Relaxed surfaces of AgLi2 (P6/mmm)

Miller indices refer to the conventional cell with roughly a = 4.5 Å, c = 2.8 Å. A slab's termination, or an adsorbate's site, needn't be the most stable one. Unless it was free, the lattice is the bulk crystal's, which may come from another functional.

A (10-10) slab (4 Ag and 8 Li atoms), relaxed in PBEsol with the first 4 atoms held:
12
Lattice="2.7647 0 0 0 4.4275 0 0 0 28.4591" pbc="T T F"
Ag 0 0 12.312
Li 1.382 2.214 13.591
Li 1.382 0 14.869
Ag 0 2.214 16.147
Li 1.382 0 7.196
Ag 0 2.214 8.516
Li 1.382 0 9.744
Li 1.382 2.214 11.037
Li 1.382 0 17.422
Li 1.382 2.214 18.715
Ag 0 0 19.943
Li 1.382 2.214 21.263

A (11-21) slab (18 Ag and 36 Li atoms), relaxed in PBEsol with the first 26 atoms held:
54
Lattice="7.0835 0 0 0 7.6686 0 0 0 29.9523" pbc="T T F"
Ag 2.158 0 11.52
Ag 5.7 3.834 11.52
Li 6.779 1.278 12.384
Li 3.237 2.556 12.384
Li 3.237 5.112 12.384
Li 6.779 6.391 12.384
Ag 4.316 0 13.248
Ag 0.774 3.834 13.248
Li 1.853 1.278 14.112
Li 5.395 2.556 14.112
Li 5.395 5.112 14.112
Li 1.853 6.391 14.112
Ag 6.474 0 14.976
Ag 2.933 3.834 14.976
Li 4.012 1.278 15.84
Li 0.47 2.556 15.84
Li 0.47 5.112 15.84
Li 4.012 6.391 15.84
Ag 1.549 0 16.704
Ag 5.091 3.834 16.704
Li 6.17 1.278 17.568
Li 2.628 2.556 17.568
Li 2.628 5.112 17.568
Li 6.17 6.391 17.568
Ag 3.707 0 18.432
Ag 0.165 3.834 18.432
Li 3.721 4.954 7.191
Li 0.179 6.549 7.191
Li 2.782 1.727 8.084
Li 6.324 2.107 8.084
Ag 1.286 4.145 8.228
Ag 4.828 7.358 8.228
Li 5.949 4.882 9.03
Li 2.408 6.621 9.03
Ag 3.524 3.949 9.803
Ag 7.066 7.554 9.803
Li 4.67 1.482 10.368
Li 1.128 2.352 10.368
Li 1.094 5.044 10.734
Li 4.636 6.459 10.734
Li 1.229 1.21 19.219
Li 4.771 2.624 19.219
Li 4.737 5.316 19.584
Li 1.195 6.187 19.584
Ag 5.883 0.114 20.149
Ag 2.341 3.72 20.149
Li 3.458 1.047 20.922
Li 6.999 2.787 20.922
Ag 1.037 0.31 21.724
Ag 4.579 3.524 21.724
Li 6.625 5.562 21.869
Li 3.083 5.941 21.869
Li 5.686 1.119 22.761
Li 2.144 2.715 22.761

A (20-21) slab (10 Ag and 20 Li atoms), relaxed in PBEsol with the first 12 atoms held:
30
Lattice="4.4275 0 0 2.2137 6.7287 0 0 0 29.104" pbc="T T F"
Li 4.427 6.495 11.926
Ag 2.214 4.631 12.189
Li 4.427 2.767 12.451
Li 2.214 2.038 13.502
Ag 4.427 0.174 13.764
Li 4.427 5.038 14.027
Li 2.214 4.31 15.077
Ag 4.427 2.446 15.34
Li 2.214 0.582 15.602
Li 2.214 6.582 16.653
Ag 4.427 4.718 16.915
Li 2.214 2.853 17.178
Li 2.214 6.364 7.048
Li 2.214 2.699 7.325
Ag 4.427 4.474 7.704
Li 4.427 2 8.841
Ag 2.214 0.16 8.972
Li 2.214 4.907 9.267
Li 4.427 4.266 10.417
Ag 2.214 2.357 10.627
Li 4.427 0.445 10.845
Li 4.427 2.175 18.259
Ag 2.214 0.263 18.477
Li 2.214 5.082 18.687
Li 4.427 4.442 19.837
Ag 2.214 2.46 20.132
Li 4.427 0.62 20.263
Ag 2.214 4.874 21.4
Li 4.427 6.649 21.779
Li 4.427 2.985 22.056

A (11-20) slab (7 Ag and 14 Li atoms), relaxed in PBEsol with the first 9 atoms held:
21
Lattice="2.7647 0 0 0 7.6686 0 0 0 27.6824" pbc="T T F"
Li 1.382 1.278 11.627
Ag 0 3.834 11.627
Li 1.382 6.391 11.627
Ag 0 0 13.841
Li 1.382 2.556 13.841
Li 1.382 5.112 13.841
Li 1.382 1.278 16.055
Ag 0 3.834 16.055
Li 1.382 6.391 16.055
Li 1.382 1.426 7.145
Li 1.382 6.243 7.145
Ag 0 3.834 7.518
Ag 0 0 9.259
Li 1.382 2.529 9.476
Li 1.382 5.14 9.476
Li 1.382 2.529 18.206
Li 1.382 5.14 18.206
Ag 0 0 18.424
Ag 0 3.834 20.165
Li 1.382 1.426 20.537
Li 1.382 6.243 20.537

A (21-30) slab (10 Ag and 20 Li atoms), relaxed in PBEsol with the first 12 atoms held:
30
Lattice="2.7647 0 0 0 11.714 0 0 0 28.4092" pbc="T T F"
Li 1.382 0 11.548
Ag 0 9.204 12.031
Li 1.382 6.694 12.514
Li 1.382 4.184 12.997
Ag 0 1.673 13.48
Li 1.382 10.877 13.963
Li 1.382 8.367 14.446
Ag 0 5.857 14.929
Li 1.382 3.347 15.412
Li 1.382 0.837 15.895
Ag 0 10.041 16.378
Li 1.382 7.53 16.862
Li 1.382 11.065 7.31
Ag 0 8.547 7.933
Li 1.382 6.024 8.049
Li 1.382 3.084 8.469
Ag 0 0.781 9.247
Li 1.382 10.047 9.682
Li 1.382 7.506 10.124
Ag 0 4.966 10.368
Li 1.382 2.538 11.032
Li 1.382 4.993 17.377
Ag 0 2.564 18.042
Li 1.382 0.024 18.285
Li 1.382 9.197 18.728
Ag 0 6.749 19.162
Li 1.382 4.446 19.94
Li 1.382 1.506 20.36
Ag 0 10.698 20.476
Li 1.382 8.18 21.099

A (30-31) slab (10 Ag and 20 Li atoms), relaxed in PBEsol with the first 10 atoms held:
30
Lattice="4.4275 0 0 2.2137 9.1375 0 0 0 26.0013" pbc="T T F"
Ag 2.214 5.92 11.26
Li 2.214 1.083 11.841
Li 4.427 4.128 11.841
Ag 2.214 8.429 12.421
Li 2.214 3.592 13.001
Li 4.427 6.638 13.001
Ag 4.427 1.801 13.581
Li 2.214 0.01 14.161
Li 2.214 6.102 14.161
Ag 4.427 4.311 14.741
Li 2.212 9.005 7.099
Li 2.21 5.678 8.019
Ag 4.423 7.47 8.074
Li 4.424 2.781 8.185
Ag 2.211 0.926 8.929
Li 4.422 5.274 9.625
Li 2.211 8.213 9.555
Ag 2.214 3.453 10.029
Li 4.429 1.65 10.569
Li 4.425 7.766 10.761
Li 2.217 2.464 15.24
Li 2.212 8.58 15.432
Ag 4.427 6.777 15.972
Li 4.43 2.017 16.446
Li 2.219 4.956 16.376
Ag 2.216 0.166 17.072
Li 2.218 7.449 17.817
Ag 2.218 2.76 17.928
Li 4.431 4.552 17.982
Li 4.429 1.225 18.903

A (10-11) slab (7 Ag and 14 Li atoms), relaxed in PBEsol with the first 9 atoms held:
21
Lattice="4.4275 0 0 2.2137 4.7271 0 0 0 28.6027" pbc="T T F"
Li 2.214 3.006 11.685
Ag 2.214 0.124 12.059
Li 4.427 1.969 12.433
Li 2.214 4.623 13.928
Ag 2.214 1.741 14.301
Li 4.427 3.586 14.675
Li 4.427 1.513 16.17
Ag 2.214 3.358 16.544
Li 2.214 0.476 16.918
Li 2.214 0.164 6.844
Ag 4.427 1.557 7.741
Li 2.214 3.434 7.893
Li 2.214 1.349 9.446
Ag 4.427 3.273 9.819
Li 4.427 0.329 10.2
Li 4.427 3.152 18.402
Ag 4.427 0.208 18.783
Li 2.214 2.132 19.157
Li 2.214 0.048 20.71
Ag 4.427 1.925 20.862
Li 2.214 3.317 21.759

A (21-31) slab (20 Ag and 40 Li atoms), relaxed in PBEsol with the first 18 atoms held:
60
Lattice="5.2198 0 0 2.1019 14.0103 0 0 0 27.2357" pbc="T T F"
Li 1.783 5.188 12.12
Li 2.834 12.193 12.12
Ag 4.806 0.845 12.334
Ag 5.857 7.85 12.334
Li 3.661 3.507 12.548
Li 4.712 10.512 12.548
Li 2.197 0.146 13.404
Li 3.247 7.151 13.404
Ag 1.051 2.808 13.618
Ag 2.102 9.813 13.618
Li 5.125 5.47 13.832
Li 6.176 12.475 13.832
Li 3.661 2.108 14.688
Li 4.712 9.113 14.688
Ag 2.515 4.77 14.901
Ag 3.566 11.775 14.901
Li 0.319 0.427 15.115
Li 1.37 7.432 15.115
Li 3.957 2.615 7.422
Ag 5.152 0.044 7.484
Li 4.9 9.524 7.471
Li 1.298 4.452 7.689
Li 2.121 11.383 7.805
Li 4.789 13.168 8.099
Li 3.954 6.176 8.321
Ag 1.508 1.894 8.625
Ag 2.451 8.792 8.679
Li 4.041 1.283 9.693
Ag 2.952 3.956 9.728
Ag 3.974 10.922 9.739
Li 5.074 8.36 9.815
Li 1.685 6.465 9.879
Li 2.766 13.466 9.908
Li 5.509 3.647 10.343
Li 6.541 10.614 10.436
Ag 4.272 5.985 11.09
Ag 5.315 12.978 11.069
Li 1.974 1.665 11.278
Li 2.994 8.653 11.299
Li 5.379 3.968 15.937
Li 6.399 10.956 15.958
Ag 4.1 6.635 16.146
Ag 5.159 13.652 16.166
Li 1.832 2.006 16.8
Li 2.864 8.973 16.892
Li 2.489 13.165 17.328
Li 3.298 4.261 17.421
Li 1.468 6.155 17.357
Ag 4.398 1.699 17.497
Ag 5.421 8.665 17.508
Li 4.331 11.338 17.543
Ag 0.702 3.829 18.557
Ag 1.645 10.727 18.61
Li 4.418 6.444 18.914
Li 5.686 13.462 19.136
Li 1.032 1.237 19.431
Li 1.854 8.169 19.547
Li 3.473 3.097 19.765
Li 4.416 10.005 19.814
Ag 3.22 12.576 19.751

A (11-22) slab (20 Ag and 40 Li atoms), relaxed in PBEsol with the first 18 atoms held:
60
Lattice="9.2765 0 0 3.4023 8.6301 0 0 0 26.1252" pbc="T T F"
Li 7.575 0.228 11.89
Li 9.688 1.666 11.89
Ag 7.163 3.105 11.89
Li 4.638 4.543 11.89
Li 6.751 5.981 11.89
Ag 4.226 7.42 11.89
Li 5.462 1.061 13.063
Ag 2.937 2.499 13.063
Li 9.688 3.938 13.063
Li 2.525 5.376 13.063
Ag 9.277 6.814 13.063
Li 6.751 8.253 13.063
Li 1.236 0.456 14.235
Ag 7.987 1.894 14.235
Li 5.462 3.332 14.235
Li 7.575 4.771 14.235
Ag 5.05 6.209 14.235
Li 11.802 7.647 14.235
Li 5.997 2.698 7.191
Li 2.927 6.856 7.162
Ag 5.311 5.565 7.377
Li 1.94 0.012 7.492
Li 8.092 5.096 7.553
Li 3.408 3.398 8.251
Li 9.712 7.695 8.403
Ag 4.348 0.861 8.544
Ag 10.648 5.157 8.553
Li 9.656 2.514 8.886
Li 6.6 6.934 9.283
Ag 6.239 4.154 9.51
Ag 12.569 8.453 9.478
Li 7.031 1.518 9.581
Li 3.965 5.823 9.602
Li 2.396 0.716 10.482
Li 8.755 4.843 10.463
Li 4.628 2.253 10.735
Ag 2.151 3.73 10.759
Li 10.894 6.554 10.773
Ag 8.481 8.109 10.811
Ag 3.733 1.205 15.314
Li 1.32 2.76 15.352
Ag 10.063 5.583 15.366
Li 7.585 7.06 15.39
Li 9.818 8.597 15.643
Li 3.459 4.471 15.662
Li 8.249 3.49 16.523
Li 5.182 7.795 16.545
Ag 8.921 0.861 16.647
Ag 5.974 5.16 16.615
Li 5.613 2.379 16.842
Li 11.834 6.799 17.239
Ag 10.843 4.157 17.573
Ag 7.866 8.452 17.582
Li 2.502 1.618 17.722
Li 8.806 5.915 17.874
Li 6.871 0.671 18.634
Li 4.121 4.217 18.572
Ag 6.903 3.749 18.748
Li 6.217 6.615 18.934
Li 9.287 2.458 18.963
